Relaxed structures from a DFT study of a Si vacancy near the interface of SiO2 on Si(001) (model 3)

They can include metastable forms and reference structures, such as a clean host or a free molecule. Learned potentials proposed many of the starting structures, and made any amorphous part.

A periodic cell (H6O69Si132, charge +2), relaxed in r2SCAN:
207
Lattice="10.8886 0 0 0 10.8886 0 0.5359 0.1607 30.0152" pbc="T T T"
O 8.374 2.722 0.295
Si 9.095 9.035 0.532
Si 4.219 4.201 0.649
Si 1.244 1.188 0.689
Si 7.259 1.592 0.727
Si 7.462 7.283 0.724
O 10.569 8.351 0.81
Si 9.478 3.776 0.904
Si 4.379 9.662 0.947
O 1.607 6.646 1.494
Si 5.618 2.799 2.005
Si 2.715 5.508 2.05
Si 8.358 5.492 2.022
Si 5.684 8.098 2.035
Si 8.344 10.786 2.006
Si 2.78 10.892 2.044
Si 0.488 7.723 2.092
Si 0.131 2.602 2.179
Si 4.28 1.36 3.356
Si 1.534 4.008 3.439
Si 7.001 4.095 3.398
Si 4.272 6.719 3.375
Si 1.557 9.395 3.396
Si 6.96 9.542 3.44
Si 9.682 1.2 3.463
Si 9.772 6.68 3.466
Si 8.34 2.661 4.742
Si 8.365 8.116 4.735
Si 2.911 2.664 4.769
Si 0.188 5.329 4.845
Si 5.631 5.4 4.773
Si 2.95 8.103 4.766
Si 0.185 10.754 4.774
Si 5.588 10.875 4.774
Si 1.531 1.28 6.105
Si 6.965 1.345 6.125
Si 4.263 4.044 6.128
Si 1.56 6.749 6.129
Si 6.992 6.774 6.118
Si 4.257 9.489 6.138
Si 9.691 9.457 6.146
Si 9.694 3.979 6.157
Si 0.176 2.63 7.495
Si 5.617 2.697 7.49
Si 2.906 5.399 7.501
Si 8.339 5.385 7.471
Si 0.177 8.1 7.481
Si 5.628 8.136 7.485
Si 2.882 10.838 7.485
Si 8.331 10.854 7.479
Si 4.237 1.337 8.817
Si 1.537 4.018 8.835
Si 9.706 6.738 8.828
Si 1.515 9.48 8.844
Si 6.963 9.509 8.848
Si 9.688 1.306 8.873
Si 6.98 4.053 8.855
Si 4.266 6.777 8.859
Si 2.909 2.687 10.206
Si 8.328 2.693 10.225
Si 5.631 5.415 10.214
Si 11.063 5.377 10.183
Si 2.879 8.138 10.21
Si 8.331 8.111 10.155
Si 11.054 10.831 10.219
Si 5.584 10.893 10.181
Si 1.529 6.73 11.546
Si 9.658 9.455 11.529
Si 1.547 1.321 11.554
Si 6.904 1.369 11.572
Si 4.27 4.06 11.572
Si 9.707 4.056 11.58
Si 6.993 6.783 11.567
Si 4.222 9.557 11.55
Si 5.607 8.194 12.843
Si 8.243 10.816 12.826
Si 11.091 2.683 12.895
Si 2.931 5.421 12.926
Si 10.99 8.049 12.86
Si 5.593 2.751 13.012
Si 8.353 5.426 12.952
Si 2.881 10.894 12.979
Si 9.617 1.292 14.088
Si 4.293 6.874 14.23
Si 1.455 9.406 14.153
Si 1.583 4.037 14.27
Si 6.912 9.511 14.273
Si 4.226 1.399 14.404
Si 6.991 4.142 14.374
Si 9.688 6.768 14.365
Si 10.906 10.732 15.399
Si 8.407 2.662 15.553
Si 11.126 5.38 15.635
Si 2.835 8.159 15.556
Si 5.774 5.747 15.67
Si 8.287 8.187 15.656
Si 5.613 10.899 15.687
Si 3.066 2.952 15.795
O 1.089 0.875 16.094
Si 10.133 3.631 16.815
Si 7.293 1.142 16.945
Si 4.23 4.619 16.897
Si 1.81 6.557 16.943
Si 4.014 9.654 16.89
Si 9.427 9.752 16.927
Si 0.838 1.983 17.25
O 2.357 2.574 17.285
Si 6.906 7.152 17.251
O 3.03 5.595 17.468
O 8.367 10.895 17.46
H 3.103 10.594 17.601
O 6.781 1.991 18.244
O 5.034 3.999 18.169
H 9.728 3.994 18.185
O 1.099 7.205 18.261
O 10.016 8.997 18.26
Si 5.381 8.581 18.392
O 11.181 1.163 18.542
Si 6.344 3.407 18.89
O 7.579 4.465 18.908
O 9.567 6.438 18.957
Si 10.626 7.675 18.981
Si 7.983 6.042 19.085
O 5.992 9.851 19.272
O 4.719 7.571 19.519
Si 10.885 1.231 20.123
O 5.884 3.128 20.404
O 9.295 1.187 20.506
O 11.004 8.125 20.496
O 0.625 2.622 20.626
O 7.649 6.404 20.652
Si 5.622 10.442 20.74
O 4.634 0.833 20.776
O 0.659 10.786 20.783
O 3.239 3.033 20.88
Si 4.493 7.724 21.115
Si 4.681 2.398 21.186
O 1.542 4.996 21.349
Si 10.887 9.448 21.416
O 6.993 10.937 21.432
Si 1.767 3.375 21.468
O 2.965 7.323 21.47
O 4.868 9.246 21.548
Si 8.562 0.278 21.637
O 9.307 9.731 21.682
O 5.437 6.718 21.956
Si 6.948 6.187 22.086
Si 2.264 6.108 22.269
O 6.961 4.638 22.585
O 5.082 2.657 22.748
O 0.713 9.187 22.841
O 1.574 2.829 22.982
O 8.74 1.008 23.082
O 3.417 5.291 23.074
O 7.661 7.082 23.25
O 1.282 6.692 23.413
Si 6.13 3.613 23.527
H 2.168 3.169 23.655
Si 0.617 8.05 23.969
O 9.983 7.696 24.327
O 7.111 2.649 24.379
Si 7.965 1.291 24.451
O 5.34 4.514 24.629
Si 3.881 5.188 24.597
Si 8.474 7.304 24.607
O 7.068 10.885 24.869
O 2.781 4.177 25.26
O 3.903 6.627 25.325
O 1.306 8.574 25.326
O 8.467 5.852 25.422
O 9.084 1.615 25.606
O 7.864 8.444 25.595
O 5.344 8.874 25.67
Si 6.777 9.625 25.849
H 2.74 10.612 25.804
O 0.71 2.609 25.94
Si 1.969 3.504 26.448
Si 4.456 7.713 26.386
Si 2.082 9.458 26.425
Si 10.168 2.217 26.578
Si 8.681 5.319 26.893
O 9.655 3.817 27.128
O 3.208 8.469 27.099
O 2.932 2.587 27.35
O 4.987 4.198 27.397
O 1.327 4.711 27.356
O 6.824 10.259 27.352
O 5.345 6.875 27.472
O 1.056 10.008 27.56
O 7.36 5.141 27.737
O 9.871 6.107 27.697
O 5.236 1.501 27.802
O 10.383 1.271 27.852
Si 4.368 2.842 28.052
Si 10.803 4.836 28.066
Si 5.791 5.442 28.063
Si 6.198 0.365 28.451
Si 10.944 10.782 28.554
O 9.726 9.809 29.013
O 7.333 1.126 29.294
H 7.58 7.1 29.361
O 5.336 10.334 29.495
H 2.358 2.12 29.615
O 4.212 3.189 29.627
O 10.863 4.451 29.585
O 5.58 5.404 29.668
O 0.76 0.305 29.947

A periodic cell (H6O69Si132), relaxed in r2SCAN:
207
Lattice="10.8886 0 0 0 10.8886 0 0.5359 0.1607 30.0152" pbc="T T T"
O 8.399 2.61 0.191
H 2.151 2.829 0.396
Si 3.66 9.457 0.52
Si 6.556 6.589 0.693
Si 7.473 1.366 0.773
Si 1.444 1.596 0.775
Si 9.385 3.796 0.807
Si 4.51 4.076 0.847
Si 2.763 5.414 1.736
Si 5.242 8.14 1.859
Si 2.776 0.132 2.026
Si 8.153 5.422 1.994
Si 10.506 8.751 1.98
Si 5.854 2.618 2.111
Si 8.619 10.575 2.07
Si 10.849 2.654 2.192
Si 9.586 6.896 3.215
Si 6.833 9.457 3.208
Si 1.518 4.079 3.271
Si 4.045 6.693 3.279
Si 1.37 9.62 3.348
Si 4.24 1.396 3.36
Si 9.581 1.265 3.542
Si 6.951 4.099 3.523
Si 0.109 5.475 4.579
Si 2.743 8.141 4.621
Si 2.821 2.737 4.707
Si 5.481 5.479 4.73
Si 8.176 8.129 4.66
Si 5.556 10.848 4.662
Si 8.276 2.704 4.839
Si 0.12 10.894 4.859
Si 1.414 6.808 6.031
Si 4.149 9.491 6
Si 6.868 1.325 6.099
Si 1.5 1.382 6.128
Si 4.157 4.093 6.086
Si 9.689 4.112 6.056
Si 6.878 6.793 6.091
Si 9.562 9.49 6.066
Si 5.517 2.715 7.432
Si 8.278 5.429 7.414
Si 2.788 5.461 7.424
Si 10.944 8.14 7.414
Si 5.509 8.174 7.42
Si 2.836 10.859 7.424
Si 11.013 2.746 7.455
Si 8.245 10.872 7.452
Si 4.168 1.356 8.784
Si 9.621 1.364 8.797
Si 1.473 4.088 8.818
Si 6.914 4.067 8.78
Si 4.163 6.812 8.8
Si 9.621 6.779 8.794
Si 1.438 9.506 8.767
Si 6.864 9.53 8.804
Si 5.556 5.438 10.138
Si 8.241 8.14 10.118
Si 10.989 10.873 10.145
Si 2.839 2.719 10.164
Si 8.257 2.72 10.175
Si 10.987 5.427 10.159
Si 2.795 8.175 10.161
Si 5.515 10.921 10.156
Si 1.479 1.344 11.505
Si 6.852 1.388 11.54
Si 4.218 4.079 11.524
Si 9.638 4.078 11.536
Si 1.466 6.77 11.516
Si 6.917 6.795 11.518
Si 9.592 9.492 11.472
Si 4.149 9.577 11.512
Si 10.925 8.089 12.822
Si 5.543 8.211 12.803
Si 8.192 10.837 12.804
Si 11.022 2.699 12.851
Si 2.88 5.445 12.878
Si 8.284 5.443 12.911
Si 2.815 10.917 12.938
Si 5.539 2.768 12.976
Si 9.571 1.305 14.075
Si 1.396 9.433 14.125
Si 1.533 4.048 14.21
Si 4.251 6.883 14.197
Si 6.857 9.515 14.243
Si 6.941 4.151 14.344
Si 9.63 6.784 14.319
Si 4.177 1.401 14.366
Si 10.858 10.747 15.397
Si 8.35 2.669 15.539
Si 2.787 8.171 15.509
Si 11.073 5.38 15.578
Si 5.741 5.758 15.647
Si 8.234 8.188 15.635
Si 3.031 2.977 15.73
Si 5.556 10.897 15.669
O 1.041 0.864 16.127
Si 10.091 3.635 16.784
Si 7.236 1.145 16.934
Si 4.194 4.627 16.854
Si 1.765 6.555 16.873
Si 3.975 9.625 16.882
Si 9.372 9.749 16.907
Si 0.821 2.012 17.247
O 2.333 2.613 17.227
Si 6.887 7.127 17.251
O 2.986 5.602 17.415
O 8.319 10.902 17.443
H 3.069 10.555 17.612
O 4.978 3.995 18.136
O 6.715 1.983 18.24
H 9.695 4.018 18.152
O 1.048 7.204 18.184
O 9.96 8.988 18.24
Si 5.352 8.53 18.375
O 0.368 1.259 18.602
Si 6.273 3.401 18.885
O 7.521 4.447 18.899
O 9.536 6.419 18.928
Si 10.591 7.66 18.939
Si 7.959 6.011 19.121
O 5.969 9.806 19.236
O 4.742 7.506 19.52
Si 10.934 1.203 20.175
O 5.808 3.144 20.398
O 11.024 8.078 20.441
O 9.329 1.112 20.459
O 7.719 6.304 20.719
Si 5.644 10.379 20.723
O 4.68 0.783 20.772
O 0.654 2.535 20.836
O 0.701 10.718 20.754
O 3.249 2.914 21.128
Si 4.549 7.647 21.127
Si 4.732 2.323 21.273
Si 10.929 9.38 21.393
O 7.039 10.84 21.376
O 3.041 7.195 21.495
O 4.888 9.185 21.531
Si 8.601 0.207 21.6
O 1.586 4.906 21.555
Si 1.781 3.285 21.707
O 9.351 9.662 21.656
O 5.521 6.678 21.969
Si 7.015 6.119 22.173
Si 2.389 6.027 22.401
O 6.988 4.572 22.675
O 5.29 2.476 22.79
O 0.789 9.097 22.787
O 8.793 0.968 23.003
O 1.557 2.772 23.223
O 3.557 5.209 23.175
O 7.71 7.008 23.344
Si 6.26 3.472 23.628
O 1.492 6.695 23.56
H 1.972 3.229 23.961
Si 0.698 8.03 23.992
O 10.076 7.588 24.244
Si 8.23 1.236 24.48
O 7.309 2.565 24.454
O 5.374 4.258 24.737
Si 4.011 5.114 24.713
Si 8.602 7.177 24.685
H 3.256 10.273 25.034
O 7.379 10.82 24.972
O 4.255 6.576 25.34
O 1.293 8.693 25.331
O 9.522 1.515 25.41
O 8.62 5.731 25.446
O 2.797 4.349 25.465
O 8.095 8.355 25.697
O 5.611 8.822 25.651
Si 7.03 9.563 25.934
Si 2.445 9.586 26.042
O 0.823 2.898 26.331
Si 4.683 7.718 26.393
Si 10.239 2.269 26.639
Si 2.114 3.749 26.8
Si 8.981 5.146 26.913
O 3.377 8.531 26.896
O 9.29 3.552 26.995
O 1.794 10.719 26.998
O 6.941 10.165 27.445
O 3.209 2.779 27.49
O 5.371 4.288 27.514
O 10.242 5.997 27.461
O 5.471 6.95 27.62
O 5.492 1.53 27.737
O 10.46 1.103 27.762
O 1.746 4.96 27.808
O 7.697 5.444 27.857
Si 4.703 2.902 28.074
Si 6.13 5.564 28.132
Si 0.827 0.176 28.254
Si 6.166 0.242 28.496
Si 0.511 5.701 28.562
O 11.327 9.626 28.902
O 0.997 7.078 29.227
O 5.014 10.277 29.26
O 1.591 1.032 29.374
O 7.254 0.823 29.528
H 7.752 7.377 29.535
O 10.77 4.65 29.613
O 4.718 3.178 29.657
O 6.041 5.527 29.847
Si 1.209 8.553 29.889
O 2.829 8.874 29.957

A periodic cell (H6O69Si132, charge -2), relaxed in r2SCAN:
207
Lattice="10.8886 0 0 0 10.8886 0 0.5359 0.1607 30.0152" pbc="T T T"
O 8.431 2.592 0.362
Si 3.972 9.176 0.442
Si 7.58 7.285 0.594
Si 1.297 1.186 0.68
Si 4.416 4.081 0.743
Si 7.434 1.371 0.836
Si 9.489 3.773 0.814
O 10.812 8.438 0.784
Si 2.847 5.507 1.784
Si 5.768 8.359 1.847
Si 2.923 10.831 1.884
Si 8.364 5.515 1.971
Si 0.209 2.696 2.12
Si 5.782 2.665 2.067
Si 8.65 10.678 2.247
Si 10.459 8.874 2.322
Si 4.317 6.838 3.135
Si 4.204 1.396 3.304
Si 1.63 4.174 3.306
Si 6.993 4.184 3.395
Si 9.65 6.909 3.424
Si 1.511 9.674 3.392
Si 9.737 1.42 3.535
Si 6.975 9.575 3.454
Si 2.924 8.184 4.579
Si 5.57 0.073 4.715
Si 2.895 2.784 4.717
Si 0.217 5.512 4.672
Si 5.579 5.559 4.685
Si 8.347 2.832 4.771
Si 8.27 8.188 4.837
Si 0.23 0.095 4.87
Si 1.58 6.865 6.032
Si 4.223 9.553 6.039
Si 6.959 1.43 6.073
Si 4.262 4.157 6.058
Si 9.747 4.167 6.091
Si 9.704 9.563 6.124
Si 1.586 1.452 6.169
Si 6.928 6.827 6.159
Si 8.323 0.058 7.444
Si 5.617 2.795 7.431
Si 2.9 5.504 7.435
Si 0.205 8.193 7.43
Si 0.18 2.789 7.481
Si 8.352 5.479 7.459
Si 5.566 8.224 7.461
Si 2.908 10.908 7.459
Si 4.259 1.419 8.781
Si 9.685 1.411 8.826
Si 1.549 4.141 8.817
Si 6.99 4.12 8.818
Si 9.721 6.842 8.796
Si 4.231 6.861 8.839
Si 1.531 9.556 8.814
Si 6.944 9.592 8.804
Si 8.32 8.195 10.117
Si 5.589 0.084 10.162
Si 2.911 2.764 10.162
Si 8.323 2.762 10.205
Si 5.625 5.486 10.167
Si 11.063 5.474 10.167
Si 2.866 8.218 10.204
Si 11.05 10.91 10.168
Si 1.548 1.388 11.509
Si 4.279 4.12 11.538
Si 9.71 4.124 11.548
Si 1.526 6.808 11.542
Si 6.993 6.844 11.525
Si 9.655 9.53 11.494
Si 4.225 9.627 11.528
Si 6.918 1.425 11.562
Si 10.969 8.113 12.843
Si 5.606 8.247 12.812
Si 8.254 10.868 12.825
Si 11.084 2.732 12.861
Si 2.931 5.47 12.896
Si 8.345 5.478 12.921
Si 2.872 10.953 12.946
Si 5.593 2.802 12.988
Si 9.634 1.339 14.091
Si 1.439 9.468 14.124
Si 1.582 4.072 14.231
Si 4.297 6.917 14.198
Si 9.677 6.806 14.348
Si 6.916 9.54 14.254
Si 4.227 1.437 14.373
Si 6.999 4.179 14.351
Si 10.901 10.762 15.409
Si 2.81 8.191 15.506
Si 8.402 2.692 15.556
Si 11.112 5.389 15.606
Si 5.774 5.773 15.64
Si 3.065 2.99 15.748
Si 8.264 8.198 15.66
Si 5.603 10.92 15.659
O 1.088 0.853 16.171
Si 10.145 3.633 16.821
Si 4.223 4.65 16.849
Si 4.003 9.657 16.847
Si 7.277 1.153 16.926
Si 1.795 6.577 16.89
Si 9.408 9.756 16.916
Si 0.874 2.001 17.289
O 2.38 2.615 17.253
Si 6.893 7.132 17.256
O 3.024 5.629 17.425
O 8.359 10.915 17.455
H 3.116 10.582 17.607
O 5.006 4.015 18.132
O 6.728 1.978 18.23
H 9.751 4.022 18.189
O 1.072 7.206 18.213
Si 5.323 8.527 18.344
O 9.999 9 18.256
O 0.449 1.23 18.649
Si 6.289 3.394 18.874
O 7.547 4.43 18.889
O 9.54 6.427 18.928
Si 10.606 7.661 18.955
Si 7.963 6.003 19.104
O 5.94 9.792 19.219
O 4.622 7.538 19.467
Si 10.926 1.182 20.203
O 9.306 1.101 20.398
O 5.801 3.112 20.375
O 11.015 8.064 20.47
O 4.6 0.773 20.726
O 7.689 6.285 20.692
Si 5.582 10.378 20.69
O 0.646 10.699 20.845
O 0.617 2.522 20.873
O 3.217 2.94 21.056
Si 4.463 7.646 21.08
Si 4.688 2.316 21.23
O 6.968 10.892 21.315
Si 10.832 9.351 21.432
Si 8.538 0.201 21.523
O 2.962 7.216 21.498
O 4.846 9.173 21.504
O 9.236 9.629 21.545
O 1.543 4.907 21.557
Si 1.768 3.29 21.702
O 5.433 6.622 21.846
Si 6.929 6.101 22.119
Si 2.328 6.039 22.417
O 6.908 4.563 22.646
O 5.222 2.458 22.75
O 8.754 0.937 22.928
O 0.552 9.058 22.889
O 1.616 2.758 23.215
O 3.502 5.231 23.183
O 7.577 7.058 23.252
Si 6.194 3.447 23.603
O 1.402 6.69 23.557
H 1.988 3.247 23.958
Si 0.524 7.945 24.067
O 9.935 7.381 24.297
Si 8.144 1.148 24.403
O 7.266 2.514 24.373
O 5.295 4.209 24.709
Si 3.937 5.082 24.734
Si 8.398 7.108 24.653
O 7.232 10.741 24.799
O 9.453 1.312 25.338
O 8.208 5.627 25.307
O 4.186 6.546 25.347
O 2.689 4.288 25.41
O 1.092 8.584 25.422
H 2.843 10.401 25.487
O 7.929 8.323 25.631
O 5.444 8.856 25.765
Si 6.904 9.572 25.897
O 0.609 2.909 26.283
Si 2.135 9.439 26.341
Si 4.563 7.671 26.462
Si 10.057 2.183 26.568
Si 1.946 3.716 26.746
Si 8.635 4.931 26.722
O 8.928 3.337 26.766
O 3.2 8.375 26.973
O 10.023 5.649 27.076
O 6.987 10.327 27.325
O 3.002 2.694 27.427
O 5.065 4.262 27.464
O 1.355 10.261 27.485
O 5.376 6.896 27.63
O 1.58 4.993 27.682
O 10.269 1.144 27.783
O 5.413 1.587 27.759
O 7.464 5.246 27.766
Si 4.48 2.872 28.095
Si 5.919 5.458 28.176
Si 11.071 5.566 28.307
Si 6.214 0.33 28.466
Si 11.057 10.782 28.472
O 10.049 9.527 28.71
O 11.081 7.063 28.868
O 5.15 10.294 29.209
H 7.526 7.046 29.314
O 10.596 4.484 29.391
O 7.339 0.916 29.465
H 2.353 2.195 29.626
O 4.367 3.113 29.682
Si 10.237 8.215 29.685
O 5.788 5.298 29.771
O 0.742 0.379 29.893

A periodic cell (H6O69Si132, charge -2), relaxed in r2SCAN:
207
Lattice="10.8886 0 0 0 10.8886 0 0.5359 0.1607 30.0152" pbc="T T T"
O 2.923 8.222 0.251
O 8.425 2.594 0.352
Si 3.998 9.306 0.55
Si 7.554 7.26 0.603
Si 1.294 1.268 0.695
Si 4.394 4.091 0.749
Si 7.42 1.384 0.827
Si 9.475 3.765 0.844
Si 2.789 5.499 1.75
Si 2.909 0.052 1.902
Si 5.748 8.281 1.851
Si 8.328 5.492 1.962
Si 5.772 2.674 2.062
Si 10.433 8.809 2.059
Si 0.163 2.689 2.164
Si 8.623 10.65 2.176
Si 4.277 6.792 3.108
Si 1.461 9.624 3.232
Si 4.22 1.414 3.33
Si 1.621 4.157 3.303
Si 9.659 6.916 3.331
Si 6.984 4.166 3.399
Si 6.948 9.563 3.41
Si 9.7 1.362 3.519
Si 2.881 8.174 4.501
Si 0.194 5.51 4.629
Si 5.565 0.051 4.707
Si 2.868 2.766 4.721
Si 5.546 5.528 4.667
Si 8.327 2.792 4.76
Si 8.261 8.161 4.768
Si 0.21 10.902 4.794
Si 1.557 6.858 5.989
Si 4.183 9.529 5.992
Si 1.548 1.393 6.118
Si 6.941 1.408 6.073
Si 4.242 4.134 6.052
Si 9.729 4.153 6.053
Si 6.912 6.811 6.111
Si 9.676 9.532 6.082
Si 0.16 2.761 7.435
Si 5.593 2.773 7.423
Si 2.875 5.493 7.406
Si 8.328 5.46 7.424
Si 0.176 8.174 7.398
Si 5.542 8.204 7.415
Si 2.881 10.883 7.429
Si 8.311 10.92 7.423
Si 4.231 1.394 8.759
Si 9.668 1.395 8.799
Si 1.526 4.117 8.781
Si 6.971 4.106 8.797
Si 4.215 6.844 8.811
Si 9.698 6.818 8.768
Si 1.504 9.536 8.789
Si 6.919 9.569 8.773
Si 5.567 0.063 10.138
Si 2.888 2.748 10.139
Si 11.042 5.45 10.141
Si 5.606 5.472 10.146
Si 8.298 8.175 10.09
Si 11.032 10.898 10.146
Si 8.304 2.744 10.183
Si 2.845 8.197 10.179
Si 1.528 1.375 11.492
Si 6.896 1.409 11.54
Si 4.258 4.105 11.516
Si 9.689 4.107 11.529
Si 1.504 6.788 11.52
Si 6.973 6.831 11.507
Si 9.633 9.517 11.468
Si 4.203 9.607 11.506
Si 11.066 2.721 12.845
Si 10.953 8.104 12.822
Si 5.587 8.234 12.798
Si 8.233 10.855 12.807
Si 2.915 5.459 12.879
Si 8.327 5.467 12.904
Si 2.855 10.942 12.928
Si 5.574 2.789 12.969
Si 9.614 1.328 14.073
Si 1.425 9.458 14.113
Si 1.565 4.064 14.215
Si 4.281 6.906 14.189
Si 6.895 9.531 14.242
Si 6.978 4.171 14.335
Si 9.658 6.8 14.329
Si 4.209 1.426 14.36
Si 10.882 10.756 15.397
Si 8.382 2.685 15.538
Si 2.801 8.185 15.502
Si 11.099 5.388 15.587
Si 5.76 5.767 15.638
Si 8.244 8.19 15.65
Si 3.05 2.984 15.736
Si 5.587 10.914 15.654
O 1.059 0.849 16.169
Si 10.122 3.638 16.798
Si 4.21 4.64 16.846
Si 7.261 1.153 16.921
Si 1.78 6.571 16.881
Si 3.994 9.65 16.853
Si 9.389 9.751 16.902
O 2.358 2.613 17.239
Si 0.847 2.008 17.277
Si 6.881 7.131 17.261
O 3.007 5.62 17.416
O 8.345 10.913 17.443
H 3.099 10.581 17.596
O 4.992 4.009 18.132
O 6.722 1.983 18.226
H 9.721 4.028 18.163
O 1.056 7.202 18.202
O 9.983 8.997 18.241
Si 5.324 8.534 18.361
O 0.41 1.262 18.644
Si 6.278 3.395 18.879
O 7.532 4.436 18.897
O 9.529 6.43 18.936
Si 10.595 7.665 18.95
Si 7.953 6.007 19.121
O 5.948 9.798 19.236
O 4.637 7.54 19.488
Si 10.923 1.203 20.208
O 9.309 1.12 20.441
O 5.796 3.117 20.382
O 11.009 8.082 20.458
O 4.621 0.774 20.749
O 7.693 6.282 20.715
Si 5.602 10.38 20.713
O 0.66 10.714 20.815
O 0.628 2.534 20.88
O 3.224 2.934 21.087
Si 4.478 7.649 21.102
Si 4.698 2.318 21.253
O 6.989 10.884 21.348
Si 10.86 9.371 21.425
O 2.974 7.22 21.513
O 4.862 9.176 21.524
Si 8.555 0.218 21.576
O 1.554 4.915 21.564
O 9.27 9.654 21.595
Si 1.773 3.298 21.721
O 5.446 6.629 21.875
Si 6.94 6.101 22.149
Si 2.334 6.044 22.431
O 6.913 4.564 22.672
O 5.239 2.459 22.77
O 0.632 9.081 22.858
O 8.764 0.962 22.979
O 1.601 2.774 23.235
O 3.498 5.231 23.202
O 7.591 7.04 23.296
Si 6.193 3.457 23.634
O 1.403 6.699 23.564
H 1.967 3.26 23.983
Si 0.559 7.987 24.051
O 9.951 7.475 24.265
O 7.263 2.539 24.42
Si 8.155 1.183 24.457
O 5.284 4.22 24.73
Si 8.442 7.139 24.678
Si 3.934 5.106 24.757
O 7.25 10.768 24.839
O 4.201 6.576 25.343
O 9.442 1.383 25.414
O 8.348 5.673 25.376
O 1.122 8.628 25.403
O 2.68 4.345 25.457
H 2.874 10.444 25.496
O 7.948 8.346 25.652
O 5.459 8.871 25.774
Si 6.915 9.584 25.919
O 0.631 2.943 26.344
Si 2.158 9.475 26.336
Si 4.567 7.693 26.472
Si 10.081 2.225 26.65
Si 1.946 3.783 26.804
Si 8.706 5.026 26.833
O 9.02 3.435 26.876
O 3.205 8.401 26.964
O 10.013 5.836 27.311
O 6.989 10.323 27.354
O 2.995 2.741 27.463
O 5.083 4.261 27.481
O 1.351 10.292 27.464
O 5.37 6.907 27.636
O 1.581 5.069 27.735
O 10.283 1.146 27.841
O 5.375 1.561 27.758
O 7.456 5.284 27.791
Si 4.484 2.876 28.105
Si 5.91 5.476 28.193
Si 6.196 0.327 28.477
Si 11.126 5.647 28.481
Si 11.1 10.782 28.511
O 10.159 9.502 28.852
O 11.197 7.069 29.238
O 5.166 10.268 29.242
H 7.546 7.075 29.29
O 7.314 0.949 29.457
O 10.669 4.456 29.456
H 2.286 2.327 29.651
O 4.391 3.094 29.695
O 5.769 5.313 29.787
O 0.827 0.369 29.918
Si 10.292 8.27 29.954
